Relaxed structures: P41212 MgAs4(103) on C2/c Y2MoO6(100)

1 cell of MgAs4(103) on 2 of Y2MoO6(100), with [010] along [001]; the film is strained by −1.2% and −3.1% in the plane and +1.3% along its normal. The learned potential PET-MAD placed the film on the substrate, for up to three pairs of terminations. DFT then relaxed up to 6 Å on each side of the interface, with the rest of the substrate held and the rest of the film rigid, and the same atoms of each slab alone.

The interface (96 As, 24 Mg, 24 Mo, 144 O and 48 Y atoms), relaxed in r2SCAN+rVV10:
336
Lattice="5.3349 0 0 0 21.9609 0 0 0 60.48" pbc="T T F"
O 3.603 5.005 7.187
O 0.936 5.978 7.189
O 3.603 15.986 7.187
O 0.936 16.959 7.189
O 0.017 2.882 7.285
O 2.686 8.1 7.285
O 0.017 13.863 7.285
O 2.686 19.081 7.285
Mo 4.388 4.005 8.3
Mo 1.724 6.979 8.299
Mo 4.388 14.985 8.3
Mo 1.724 17.959 8.299
Y 1.41 1.5 8.477
Y 4.078 9.481 8.477
Y 1.41 12.481 8.477
Y 4.078 20.462 8.477
O 3.019 3.053 9.094
O 0.352 7.928 9.094
O 3.019 14.034 9.094
O 0.352 18.909 9.094
O 2.925 0.168 9.304
O 0.258 10.813 9.298
O 2.925 11.148 9.304
O 0.258 21.794 9.298
O 5.158 5.09 9.566
O 2.49 5.893 9.567
O 5.158 16.071 9.566
O 2.49 16.873 9.567
O 0.397 2.539 9.924
O 3.063 8.442 9.923
O 0.397 13.52 9.924
O 3.063 19.422 9.923
Y 1.598 4.097 10.832
Y 4.266 6.885 10.83
Y 1.598 15.078 10.832
Y 4.266 17.865 10.83
Y 4.227 1.208 10.876
Y 1.561 9.774 10.873
Y 4.227 12.188 10.876
Y 1.561 20.754 10.873
O 2.837 2.594 11.977
O 0.168 8.388 11.976
O 2.837 13.574 11.977
O 0.168 19.368 11.976
O 3.375 5.149 12.103
O 0.707 5.832 12.103
O 3.375 16.129 12.103
O 0.707 16.813 12.103
O 0.273 0.193 12.257
O 2.94 10.788 12.257
O 0.273 11.173 12.257
O 2.94 21.768 12.257
O 0.076 3.07 12.501
O 2.744 7.911 12.501
O 0.076 14.05 12.501
O 2.744 18.891 12.501
Mo 4.012 3.936 13.254
Mo 1.344 7.044 13.254
Mo 4.012 14.917 13.254
Mo 1.344 18.024 13.254
Y 1.73 1.275 13.478
Y 4.397 9.706 13.478
Y 1.73 12.255 13.478
Y 4.397 20.686 13.478
O 2.785 3.242 14.414
O 0.117 7.738 14.414
O 2.785 14.223 14.414
O 0.117 18.719 14.414
O 4.827 4.932 14.513
O 2.159 6.049 14.513
O 4.827 15.912 14.513
O 2.159 17.029 14.513
O 3.52 0.559 14.962
O 0.852 10.422 14.962
O 3.52 11.539 14.962
O 0.852 21.402 14.962
O 0.227 2.248 15.06
O 2.895 8.732 15.06
O 0.227 13.228 15.06
O 2.895 19.713 15.06
Y 1.282 4.216 15.997
Y 3.95 6.765 15.997
Y 1.282 15.196 15.997
Y 3.95 17.745 15.997
Mo 4.335 1.554 16.221
Mo 1.667 9.427 16.221
Mo 4.335 12.534 16.221
Mo 1.667 20.407 16.221
O 2.936 2.421 16.974
O 0.268 8.56 16.974
O 2.936 13.401 16.974
O 0.268 19.54 16.974
O 2.734 5.289 17.19
O 0.066 5.691 17.19
O 2.734 16.27 17.19
O 0.066 16.672 17.19
O 4.976 0.342 17.371
O 2.309 10.639 17.371
O 4.976 11.322 17.371
O 2.309 21.619 17.371
O 0.18 2.897 17.479
O 2.848 8.083 17.479
O 0.18 13.878 17.479
O 2.848 19.063 17.479
Y 1.448 1.484 18.609
Y 4.116 4.308 18.609
Y 1.448 6.672 18.609
Y 4.116 9.496 18.609
Y 1.448 12.464 18.609
Y 4.116 15.289 18.609
Y 1.448 17.653 18.609
Y 4.116 20.477 18.609
O 2.717 2.897 19.739
O 0.049 8.083 19.739
O 2.717 13.878 19.739
O 0.049 19.063 19.739
O 3.255 0.342 19.847
O 0.588 10.639 19.847
O 3.255 11.322 19.847
O 0.588 21.619 19.847
O 0.163 5.289 20.028
O 2.831 5.691 20.028
O 0.163 16.27 20.028
O 2.831 16.672 20.028
O 5.296 2.421 20.245
O 2.629 8.56 20.245
O 5.296 13.401 20.245
O 2.629 19.54 20.245
Mo 3.897 1.554 20.998
Mo 1.23 9.427 20.998
Mo 3.897 12.534 20.998
Mo 1.23 20.407 20.998
Y 1.615 4.216 21.222
Y 4.282 6.765 21.222
Y 1.615 15.196 21.222
Y 4.282 17.745 21.222
O 2.67 2.248 22.158
O 0.002 8.732 22.158
O 2.67 13.228 22.158
O 0.002 19.713 22.158
O 4.712 0.559 22.256
O 2.045 10.422 22.256
O 4.712 11.539 22.256
O 2.045 21.402 22.256
O 3.405 4.932 22.706
O 0.738 6.049 22.706
O 3.405 15.912 22.706
O 0.738 17.029 22.706
O 0.113 3.242 22.804
O 2.78 7.738 22.804
O 0.113 14.223 22.804
O 2.78 18.719 22.804
Y 1.167 1.275 23.741
Y 3.835 9.706 23.741
Y 1.167 12.255 23.741
Y 3.835 20.686 23.741
Mo 4.22 3.936 23.964
Mo 1.553 7.044 23.964
Mo 4.22 14.917 23.964
Mo 1.553 18.024 23.964
O 2.837 14.039 24.728
O 0.167 18.898 24.735
O 2.837 3.062 24.75
O 0.172 7.907 24.769
O 2.612 0.194 24.952
O 5.283 10.776 24.958
O 2.609 11.172 24.968
O 5.276 21.771 24.954
O 4.881 5.149 25.125
O 2.222 5.843 25.121
O 4.89 16.118 25.116
O 2.218 16.817 25.132
O 0.085 2.582 25.23
O 2.759 19.371 25.229
O 2.758 8.398 25.261
O 0.092 13.562 25.269
Y 4.003 1.2 26.308
Y 1.317 4.096 26.324
Y 1.338 9.78 26.341
Y 4 12.178 26.339
Y 3.996 17.869 26.318
Y 1.349 20.754 26.301
Y 3.965 6.918 26.372
Y 1.366 15.021 26.363
O 5.261 19.341 27.434
O 2.562 2.624 27.474
O 3.136 5.093 27.54
O 5.24 8.381 27.534
O 2.608 13.584 27.459
O 0.469 16.835 27.561
O 0.427 5.851 27.688
O 3.147 16.086 27.677
O 0.002 0.12 27.781
O 2.686 10.836 27.835
O 0.002 11.109 27.828
O 2.655 21.811 27.798
O 5.279 3.023 27.927
O 2.578 19.005 27.94
O 2.502 8.03 28.084
O 5.267 14.026 28.145
Mo 3.777 3.789 28.646
Mo 1.155 18.109 28.631
Y 1.391 1.393 28.793
Mo 1.026 7.165 28.756
Y 1.467 12.363 28.811
Y 4.14 20.608 28.806
Y 4.093 9.645 28.933
Mo 3.847 14.903 28.881
O 3.502 1.954 29.818
O 1.972 17.228 29.896
O 0.219 19.049 29.944
O 1.978 6.189 30.013
O 5.168 7.795 30.047
O 4.577 15.918 30.041
O 4.192 4.601 30.087
O 2.904 13.807 30.058
As 1.024 3.34 31.211
As 1.903 9.622 31.392
As 1.402 0.077 31.503
As 0.556 11.641 31.502
Mg 1.224 18.263 31.499
As 2.994 2.045 31.563
As 3.019 20.277 31.59
As 1.678 5.592 31.712
Mg 2.64 13.438 32.039
Mg 5.328 7.738 32.12
As 2.003 16.045 32.601
As 3.805 5.522 32.867
As 3.514 9.607 33.184
Mg 4.867 3.039 33.413
As 4.373 11.855 33.412
As 0.412 0.472 33.664
As 0.001 15.233 33.754
As 5.215 18.809 33.796
As 3.897 20.839 33.755
As 3.645 16.924 34.231
As 0.898 7.332 34.788
As 2.801 5.87 35.06
As 1.46 3.805 35.247
As 2.065 9.406 35.22
As 1.795 13.076 35.315
As 3.236 2.174 35.376
Mg 2.055 21.725 35.753
As 1.13 19.176 35.871
As 0.927 15.202 35.983
Mg 0.065 11.239 36.148
Mg 2.737 17.157 36.688
As 3.887 9.062 36.797
As 3.438 13.02 37.033
Mg 4.829 6.594 37.093
As 0.601 4.206 37.452
As 4.352 15.184 37.456
As 4.115 2.625 37.596
As 4.716 19.021 37.566
As 0.185 0.632 37.693
As 3.626 21.129 37.945
As 0.956 10.928 38.705
As 2.852 9.471 38.958
As 1.449 7.475 39.062
As 2.043 13.037 39.08
As 3.271 5.897 39.202
As 1.682 16.874 39.191
Mg 2.164 3.508 39.563
As 0.77 19.037 39.616
As 1.226 1.04 39.85
Mg 0.066 14.901 39.967
Mg 2.737 20.898 40.514
As 3.887 12.803 40.623
Mg 4.829 10.335 40.919
As 3.438 16.761 40.859
As 0.601 7.947 41.277
As 4.352 18.925 41.282
As 4.716 0.802 41.392
As 4.115 6.366 41.422
As 0.185 4.373 41.519
As 3.626 2.909 41.771
As 0.956 14.669 42.531
As 2.852 13.213 42.784
As 1.449 11.216 42.888
As 2.043 16.779 42.905
As 3.271 9.639 43.028
As 1.682 20.615 43.017
As 0.77 0.818 43.442
Mg 2.164 7.25 43.389
As 1.226 4.781 43.676
Mg 0.066 18.642 43.793
Mg 2.737 2.679 44.34
As 3.887 16.545 44.448
Mg 4.829 14.077 44.745
As 3.438 20.503 44.685
As 4.352 0.706 45.108
As 0.601 11.689 45.103
As 4.716 4.543 45.218
As 4.115 10.108 45.248
As 0.185 8.114 45.345
As 3.626 6.651 45.597
As 0.956 18.41 46.357
As 2.852 16.954 46.61
As 1.449 14.958 46.714
As 2.043 20.52 46.731
As 1.682 2.396 46.843
As 3.271 13.38 46.854
Mg 2.164 10.991 47.215
As 0.77 4.559 47.268
As 1.226 8.522 47.502
Mg 0.066 0.423 47.619
Mg 2.708 6.415 48.179
As 3.886 20.268 48.241
As 3.424 2.272 48.5
Mg 4.783 17.812 48.627
As 4.331 4.447 48.868
As 0.573 15.438 48.91
As 4.75 8.231 49.058
As 4.124 13.826 49.075
As 0.254 11.86 49.157
As 3.718 10.377 49.289
As 0.97 0.34 50.136
As 2.741 20.709 50.32
As 1.354 18.733 50.561
As 2.189 2.348 50.688
As 1.701 6.072 50.794
As 3.192 17.151 50.751
Mg 2.069 14.754 51.032
As 0.771 8.275 51.127
Mg 5.205 4.115 51.356
As 1.232 12.218 51.4
Mg 2.851 10.111 51.742
Mg 4.666 21.486 51.983
As 3.882 2.002 52.312
As 3.442 5.99 52.418
As 4.35 8.152 52.822
As 4.681 11.973 52.831
As 0.192 15.595 52.822
As 0.584 19.261 52.797
As 4.141 17.606 52.957
As 3.856 14.089 53.331

The strained slab of P41212 MgAs4(103) alone (96 As and 24 Mg atoms), relaxed in r2SCAN+rVV10:
120
Lattice="5.3349 0 0 0 21.9609 0 0 0 35.84" pbc="T T F"
As 1.109 3.542 6.662
As 2.067 5.668 7.023
As 1.398 0.014 7.067
As 1.628 9.425 7.194
As 3.222 20.333 7.204
As 2.735 2.051 7.309
As 1.135 15.564 7.643
As 0.995 11.558 8.03
Mg 1.982 18.078 7.988
Mg 0.235 7.337 8.242
As 3.838 5.378 8.613
Mg 2.651 13.723 8.792
As 3.402 9.29 8.869
Mg 4.787 2.871 9.028
As 4.298 11.542 9.194
As 0.496 0.447 9.297
As 4.859 15.3 9.374
As 3.974 20.828 9.457
As 0.064 18.872 9.709
As 3.611 17.302 9.915
As 1.001 7.23 10.742
As 2.879 5.739 10.858
As 1.435 3.761 10.996
As 2.064 9.361 10.988
As 3.253 2.172 11.145
As 1.632 13.144 11.194
Mg 2.103 21.761 11.443
As 0.748 15.335 11.554
As 1.196 19.297 11.802
Mg 0.028 11.186 11.941
Mg 2.72 17.179 12.456
As 3.87 9.084 12.564
As 3.42 13.041 12.8
Mg 4.812 6.615 12.861
As 0.584 4.227 13.219
As 4.335 15.205 13.224
As 4.699 19.043 13.334
As 4.098 2.646 13.364
As 0.167 0.653 13.461
As 3.608 21.15 13.713
As 0.938 10.949 14.473
As 2.834 9.493 14.726
As 1.431 7.496 14.83
As 2.025 13.059 14.847
As 3.253 5.919 14.97
As 1.665 16.895 14.959
Mg 2.146 3.53 15.33
As 0.752 19.059 15.384
As 1.208 1.061 15.618
Mg 0.048 14.922 15.735
Mg 2.72 20.92 16.282
As 3.87 12.825 16.39
As 3.42 16.783 16.626
Mg 4.812 10.357 16.687
As 0.584 7.969 17.045
As 4.335 18.947 17.05
As 4.699 0.823 17.16
As 4.098 6.388 17.19
As 0.167 4.395 17.287
As 3.608 2.931 17.539
As 0.938 14.691 18.299
As 2.834 13.234 18.552
As 1.431 11.238 18.656
As 2.025 16.8 18.673
As 3.253 9.66 18.796
As 1.665 20.637 18.785
As 0.752 0.839 19.21
Mg 2.146 7.271 19.156
As 1.208 4.802 19.444
Mg 0.048 18.663 19.561
Mg 2.72 2.701 20.108
As 3.87 16.566 20.216
Mg 4.812 14.098 20.513
As 3.42 20.524 20.452
As 4.335 0.727 20.876
As 0.584 11.71 20.871
As 4.699 4.564 20.985
As 4.098 10.129 21.015
As 0.167 8.136 21.112
As 3.608 6.672 21.365
As 0.938 18.432 22.125
As 2.834 16.976 22.378
As 1.431 14.979 22.482
As 2.025 20.542 22.499
As 1.665 2.417 22.611
As 3.253 13.402 22.622
As 0.752 4.581 23.036
Mg 2.146 11.012 22.982
As 1.208 8.544 23.27
Mg 0.048 0.444 23.387
Mg 2.69 6.437 23.947
As 3.868 20.29 24.009
As 3.406 2.294 24.268
Mg 4.765 17.834 24.395
As 4.313 4.469 24.636
As 0.555 15.459 24.678
As 4.732 8.253 24.825
As 4.107 13.848 24.843
As 0.236 11.882 24.925
As 3.7 10.398 25.056
As 0.952 0.362 25.904
As 2.723 20.73 26.088
As 1.336 18.755 26.328
As 2.171 2.37 26.455
As 3.175 17.173 26.519
As 1.683 6.094 26.561
Mg 2.052 14.776 26.8
As 0.753 8.296 26.895
Mg 5.188 4.137 27.124
As 1.215 12.24 27.167
Mg 2.833 10.132 27.509
Mg 4.648 21.507 27.75
As 3.864 2.024 28.08
As 3.425 6.012 28.186
As 4.332 8.173 28.59
As 4.663 11.995 28.599
As 0.175 15.616 28.59
As 0.567 19.282 28.565
As 4.123 17.628 28.725
As 3.839 14.11 29.098

The interface (96 As, 24 Mg, 24 Mo, 144 O and 48 Y atoms), relaxed in r2SCAN+rVV10:
336
Lattice="5.3349 0 0 0 21.9609 0 0 0 61.44" pbc="T T F"
O 3.603 5.005 6.857
O 0.936 5.978 6.859
O 3.603 15.986 6.857
O 0.936 16.959 6.859
O 0.017 2.882 6.955
O 2.686 8.1 6.955
O 0.017 13.863 6.955
O 2.686 19.081 6.955
Mo 4.388 4.005 7.97
Mo 1.724 6.979 7.97
Mo 4.388 14.985 7.97
Mo 1.724 17.959 7.97
Y 1.41 1.5 8.147
Y 4.078 9.481 8.147
Y 1.41 12.481 8.147
Y 4.078 20.462 8.147
O 3.019 3.053 8.764
O 0.352 7.928 8.764
O 3.019 14.034 8.764
O 0.352 18.909 8.764
O 2.925 0.168 8.974
O 0.258 10.813 8.968
O 2.925 11.148 8.974
O 0.258 21.794 8.968
O 5.158 5.09 9.236
O 2.49 5.893 9.237
O 5.158 16.071 9.236
O 2.49 16.873 9.237
O 0.397 2.539 9.594
O 3.063 8.442 9.593
O 0.397 13.52 9.594
O 3.063 19.422 9.593
Y 4.227 1.208 10.546
Y 1.598 4.097 10.502
Y 4.266 6.885 10.5
Y 1.561 9.774 10.543
Y 4.227 12.188 10.546
Y 1.598 15.078 10.502
Y 4.266 17.865 10.5
Y 1.561 20.754 10.543
O 2.837 2.594 11.647
O 0.168 8.388 11.646
O 2.837 13.574 11.647
O 0.168 19.368 11.646
O 3.375 5.149 11.773
O 0.707 5.832 11.773
O 3.375 16.129 11.773
O 0.707 16.813 11.773
O 0.273 0.193 11.927
O 2.94 10.788 11.927
O 0.273 11.173 11.927
O 2.94 21.768 11.927
O 0.076 3.07 12.171
O 2.744 7.911 12.171
O 0.076 14.05 12.171
O 2.744 18.891 12.171
Mo 4.012 3.936 12.924
Mo 1.344 7.044 12.924
Mo 4.012 14.917 12.924
Mo 1.344 18.024 12.924
Y 1.73 1.275 13.148
Y 4.397 9.706 13.148
Y 1.73 12.255 13.148
Y 4.397 20.686 13.148
O 2.785 3.242 14.084
O 0.117 7.738 14.084
O 2.785 14.223 14.084
O 0.117 18.719 14.084
O 4.827 4.932 14.183
O 2.159 6.049 14.183
O 4.827 15.912 14.183
O 2.159 17.029 14.183
O 3.52 0.559 14.632
O 0.852 10.422 14.632
O 3.52 11.539 14.632
O 0.852 21.402 14.632
O 0.227 2.248 14.73
O 2.895 8.732 14.73
O 0.227 13.228 14.73
O 2.895 19.713 14.73
Y 1.282 4.216 15.667
Y 3.95 6.765 15.667
Y 1.282 15.196 15.667
Y 3.95 17.745 15.667
Mo 4.335 1.554 15.891
Mo 1.667 9.427 15.891
Mo 4.335 12.534 15.891
Mo 1.667 20.407 15.891
O 2.936 2.421 16.644
O 0.268 8.56 16.644
O 2.936 13.401 16.644
O 0.268 19.54 16.644
O 2.734 5.289 16.86
O 0.066 5.691 16.86
O 2.734 16.27 16.86
O 0.066 16.672 16.86
O 4.976 0.342 17.041
O 2.309 10.639 17.041
O 4.976 11.322 17.041
O 2.309 21.619 17.041
O 0.18 2.897 17.149
O 2.848 8.083 17.149
O 0.18 13.878 17.149
O 2.848 19.063 17.149
Y 1.448 1.484 18.279
Y 4.116 4.308 18.279
Y 1.448 6.672 18.279
Y 4.116 9.496 18.279
Y 1.448 12.464 18.279
Y 4.116 15.289 18.279
Y 1.448 17.653 18.279
Y 4.116 20.477 18.279
O 2.717 2.897 19.409
O 0.049 8.083 19.409
O 2.717 13.878 19.409
O 0.049 19.063 19.409
O 3.255 0.342 19.517
O 0.588 10.639 19.517
O 3.255 11.322 19.517
O 0.588 21.619 19.517
O 0.163 5.289 19.698
O 2.831 5.691 19.698
O 0.163 16.27 19.698
O 2.831 16.672 19.698
O 5.296 2.421 19.915
O 2.629 8.56 19.915
O 5.296 13.401 19.915
O 2.629 19.54 19.915
Mo 3.897 1.554 20.668
Mo 1.23 9.427 20.668
Mo 3.897 12.534 20.668
Mo 1.23 20.407 20.668
Y 1.615 4.216 20.892
Y 4.282 6.765 20.892
Y 1.615 15.196 20.892
Y 4.282 17.745 20.892
O 2.67 2.248 21.828
O 0.002 8.732 21.828
O 2.67 13.228 21.828
O 0.002 19.713 21.828
O 4.712 0.559 21.927
O 2.045 10.422 21.927
O 4.712 11.539 21.927
O 2.045 21.402 21.927
O 3.405 4.932 22.376
O 0.738 6.049 22.376
O 3.405 15.912 22.376
O 0.738 17.029 22.376
O 0.113 3.242 22.474
O 2.78 7.738 22.474
O 0.113 14.223 22.474
O 2.78 18.719 22.474
Y 1.167 1.275 23.411
Y 3.835 9.706 23.411
Y 1.167 12.255 23.411
Y 3.835 20.686 23.411
Mo 4.22 3.936 23.634
Mo 1.553 7.044 23.634
Mo 4.22 14.917 23.634
Mo 1.553 18.024 23.634
O 2.827 3.072 24.374
O 0.169 7.913 24.385
O 2.83 14.042 24.359
O 0.15 18.887 24.358
O 2.63 0.212 24.635
O 5.292 10.778 24.588
O 2.619 11.166 24.592
O 5.297 21.757 24.633
O 4.85 5.146 24.787
O 2.183 5.827 24.794
O 4.861 16.13 24.786
O 2.202 16.82 24.775
O 0.071 2.592 24.932
O 2.751 8.368 24.922
O 0.086 13.579 24.888
O 2.726 19.38 24.908
Y 4.017 1.191 26.041
Y 1.315 9.763 25.983
Y 4.022 12.173 25.965
Y 1.325 15.067 26.02
Y 4.012 17.942 26.03
Y 1.363 20.782 26.044
Y 1.335 4.037 26.064
Y 3.954 6.885 26.067
O 2.672 13.628 27.032
O 5.268 19.389 27.047
O 2.585 2.579 27.094
O 5.237 8.359 27.098
O 0.409 5.815 27.247
O 3.104 16.186 27.227
O 0.426 16.827 27.318
O 3.074 5.115 27.377
O 2.697 10.807 27.393
O 0.026 11.135 27.417
O 0.04 0.169 27.545
O 5.241 14.079 27.625
O 2.714 21.815 27.566
O 2.495 7.942 27.813
O 2.565 18.969 27.779
O 5.237 3.028 27.879
Y 1.531 12.397 28.378
Mo 3.833 15 28.373
Y 1.521 1.389 28.545
Mo 1.06 7 28.451
Y 4.106 9.59 28.469
Mo 1.171 18.004 28.505
Y 4.203 20.533 28.527
Mo 3.81 3.939 28.579
O 2.553 14.328 29.475
O 2.833 2.925 29.648
O 5.161 7.722 29.59
O 0.101 18.898 29.557
O 1.701 5.983 29.716
O 4.464 15.977 29.695
O 1.949 17.051 29.736
O 4.545 4.969 29.781
As 5.238 13.241 30.626
As 0.285 10.787 30.651
As 3.402 11.682 30.87
Mg 2.832 15.87 31.008
Mg 0.093 6.226 31.129
As 3.136 20.088 31.348
As 1.26 21.499 31.269
As 1.951 8.267 31.782
As 1.183 14.189 32.411
As 1.107 10.273 32.818
As 3.841 4.499 32.88
Mg 2.882 12.317 33.396
As 3.589 8.02 33.572
As 0.484 21.758 33.553
Mg 4.815 2.239 33.715
As 0.077 18.067 33.736
As 3.986 20.131 33.67
As 3.534 16.486 33.824
As 4.4 10.235 34.029
As 4.713 14.383 33.986
As 0.883 6.15 34.949
As 2.906 4.851 35.119
As 1.507 2.857 35.43
As 2.002 8.262 35.434
As 3.235 1.195 35.585
As 1.602 12.232 35.657
Mg 2.055 20.8 35.816
As 0.754 14.444 36.021
As 1.061 18.335 36.002
Mg 0.068 10.199 36.419
Mg 2.7 16.254 36.87
As 3.85 8.159 36.978
As 3.401 12.117 37.214
Mg 4.792 5.691 37.275
As 0.564 3.303 37.633
As 4.315 14.281 37.638
As 4.679 18.118 37.748
As 4.078 1.722 37.778
As 0.148 21.69 37.874
As 3.589 20.226 38.127
As 0.918 10.025 38.887
As 2.815 8.569 39.14
As 1.412 6.572 39.244
As 2.006 12.135 39.261
As 3.234 4.995 39.384
As 1.645 15.971 39.373
Mg 2.127 2.605 39.744
As 0.732 18.135 39.798
As 1.189 0.137 40.032
Mg 0.029 13.998 40.149
Mg 2.7 19.996 40.696
As 3.85 11.901 40.804
As 3.401 15.858 41.04
Mg 4.792 9.433 41.101
As 0.564 7.044 41.459
As 4.315 18.023 41.464
As 4.078 5.464 41.603
As 4.679 21.86 41.574
As 0.148 3.47 41.7
As 3.589 2.007 41.953
As 0.918 13.766 42.713
As 2.815 12.31 42.966
As 1.412 10.314 43.07
As 2.006 15.876 43.087
As 3.234 8.736 43.209
As 1.645 19.713 43.199
Mg 2.127 6.347 43.57
As 0.732 21.876 43.624
As 1.189 3.878 43.858
Mg 0.029 17.739 43.975
Mg 2.7 1.776 44.522
As 3.85 15.642 44.63
Mg 4.792 13.174 44.927
As 3.401 19.6 44.866
As 0.564 10.786 45.285
As 4.315 21.764 45.29
As 4.679 3.64 45.399
As 4.078 9.205 45.429
As 0.148 7.212 45.526
As 3.589 5.748 45.778
As 0.918 17.508 46.539
As 2.815 16.052 46.792
As 1.412 14.055 46.896
As 2.006 19.618 46.913
As 1.645 1.493 47.025
As 3.234 12.478 47.035
As 0.732 3.657 47.45
Mg 2.127 10.088 47.396
As 1.189 7.62 47.684
Mg 0.029 21.481 47.801
Mg 2.69 5.538 48.367
As 3.828 19.359 48.455
As 3.396 1.378 48.691
Mg 4.697 16.892 48.806
As 4.306 3.549 49.079
As 0.555 14.57 49.078
As 4.684 7.383 49.199
As 4.173 12.903 49.223
As 3.709 9.539 49.455
As 0.333 10.982 49.53
As 0.915 21.313 50.293
As 2.685 19.734 50.554
As 2.012 1.447 50.756
As 1.266 17.743 50.765
As 1.644 5.302 50.884
Mg 2.159 13.562 50.93
As 3.14 16.131 51.081
As 0.657 7.455 51.291
Mg 0.004 3.326 51.548
Mg 2.618 9.295 51.795
As 1.01 11.406 51.828
Mg 4.583 20.68 52.188
As 3.775 1.234 52.405
As 3.489 5.199 52.436
As 4.292 7.415 53.01
As 0.396 18.312 52.956
As 3.868 16.923 53.219
As 0.716 3.147 54.103
As 2.748 1.934 54.547
As 2.676 4.421 54.642

The strained slab of P41212 MgAs4(103) alone (96 As and 24 Mg atoms), relaxed in r2SCAN+rVV10:
120
Lattice="5.3349 0 0 0 21.9609 0 0 0 38.4" pbc="T T F"
As 0.061 11.388 6.846
As 0.173 13.89 6.952
As 3.461 12.696 7.356
As 1.185 20.62 8.28
As 1.652 8.391 8.476
As 3.24 19.465 8.497
As 0.856 10.601 9.064
As 1.173 14.621 9.098
Mg 1.952 17.179 9.273
As 3.633 4.385 9.672
Mg 5.307 6.489 9.681
Mg 2.735 12.48 9.949
As 3.347 8.369 10.219
As 0.557 21.609 10.414
Mg 4.93 2.284 10.534
As 4.369 10.513 10.643
As 4.019 20.056 10.748
As 4.742 14.383 10.752
As 0.057 18.041 10.985
As 3.599 16.47 11.207
As 3.021 4.853 11.982
As 1.048 6.27 12.049
As 1.565 2.906 12.305
As 2.05 8.419 12.325
As 3.321 1.254 12.43
As 1.692 12.258 12.426
Mg 2.08 20.914 12.749
As 0.776 14.436 12.822
As 1.216 18.423 13.069
Mg 0.083 10.258 13.168
Mg 2.749 16.285 13.739
As 3.899 8.19 13.847
Mg 4.841 5.722 14.144
As 3.45 12.148 14.084
As 0.613 3.334 14.502
As 4.364 14.312 14.507
As 4.127 1.753 14.647
As 4.728 18.149 14.617
As 0.197 21.721 14.744
As 3.638 20.257 14.996
As 0.967 10.056 15.756
As 2.864 8.599 16.009
As 1.461 6.603 16.113
As 2.055 12.165 16.13
As 1.694 16.002 16.242
As 3.283 5.026 16.253
Mg 2.175 2.636 16.613
As 0.781 18.166 16.667
As 1.238 0.167 16.901
Mg 0.078 14.029 17.018
Mg 2.749 20.027 17.565
As 3.899 11.931 17.673
As 3.45 15.889 17.909
Mg 4.841 9.463 17.97
As 0.613 7.075 18.328
As 4.364 18.053 18.333
As 4.728 21.89 18.443
As 4.127 5.494 18.473
As 0.197 3.501 18.57
As 3.638 2.038 18.822
As 0.967 13.797 19.582
As 2.864 12.341 19.835
As 1.461 10.344 19.939
As 2.055 15.907 19.956
As 3.283 8.767 20.079
As 1.694 19.743 20.068
Mg 2.175 6.378 20.439
As 0.781 21.907 20.493
As 1.238 3.909 20.727
Mg 0.078 17.77 20.844
Mg 2.749 1.807 21.391
As 3.899 15.673 21.499
As 3.45 19.631 21.735
Mg 4.841 13.205 21.796
As 0.613 10.817 22.154
As 4.364 21.795 22.159
As 4.728 3.671 22.268
As 4.127 9.236 22.299
As 0.197 7.243 22.395
As 3.638 5.779 22.648
As 0.967 17.538 23.408
As 2.864 16.082 23.661
As 1.461 14.086 23.765
As 2.055 19.648 23.782
As 1.694 1.524 23.894
As 3.283 12.508 23.905
As 0.781 3.687 24.319
Mg 2.175 10.119 24.265
As 1.238 7.65 24.553
Mg 0.078 21.512 24.67
Mg 2.739 5.568 25.236
As 3.877 19.39 25.324
As 3.445 1.409 25.559
Mg 4.746 16.923 25.675
As 4.355 3.58 25.948
As 0.604 14.601 25.947
As 4.733 7.414 26.069
As 4.222 12.934 26.092
As 3.757 9.57 26.324
As 0.382 11.012 26.399
As 0.964 21.344 27.162
As 2.734 19.765 27.423
As 2.061 1.477 27.625
As 1.315 17.774 27.634
As 1.693 5.333 27.753
Mg 2.208 13.592 27.799
As 3.188 16.162 27.95
As 0.706 7.486 28.16
Mg 0.053 3.357 28.417
Mg 2.667 9.326 28.664
As 1.059 11.437 28.697
Mg 4.632 20.71 29.057
As 3.824 1.265 29.274
As 3.538 5.229 29.305
As 0.445 18.342 29.825
As 4.34 7.446 29.879
As 3.917 16.954 30.088
As 0.765 3.177 30.972
As 2.796 1.964 31.416
As 2.725 4.452 31.511
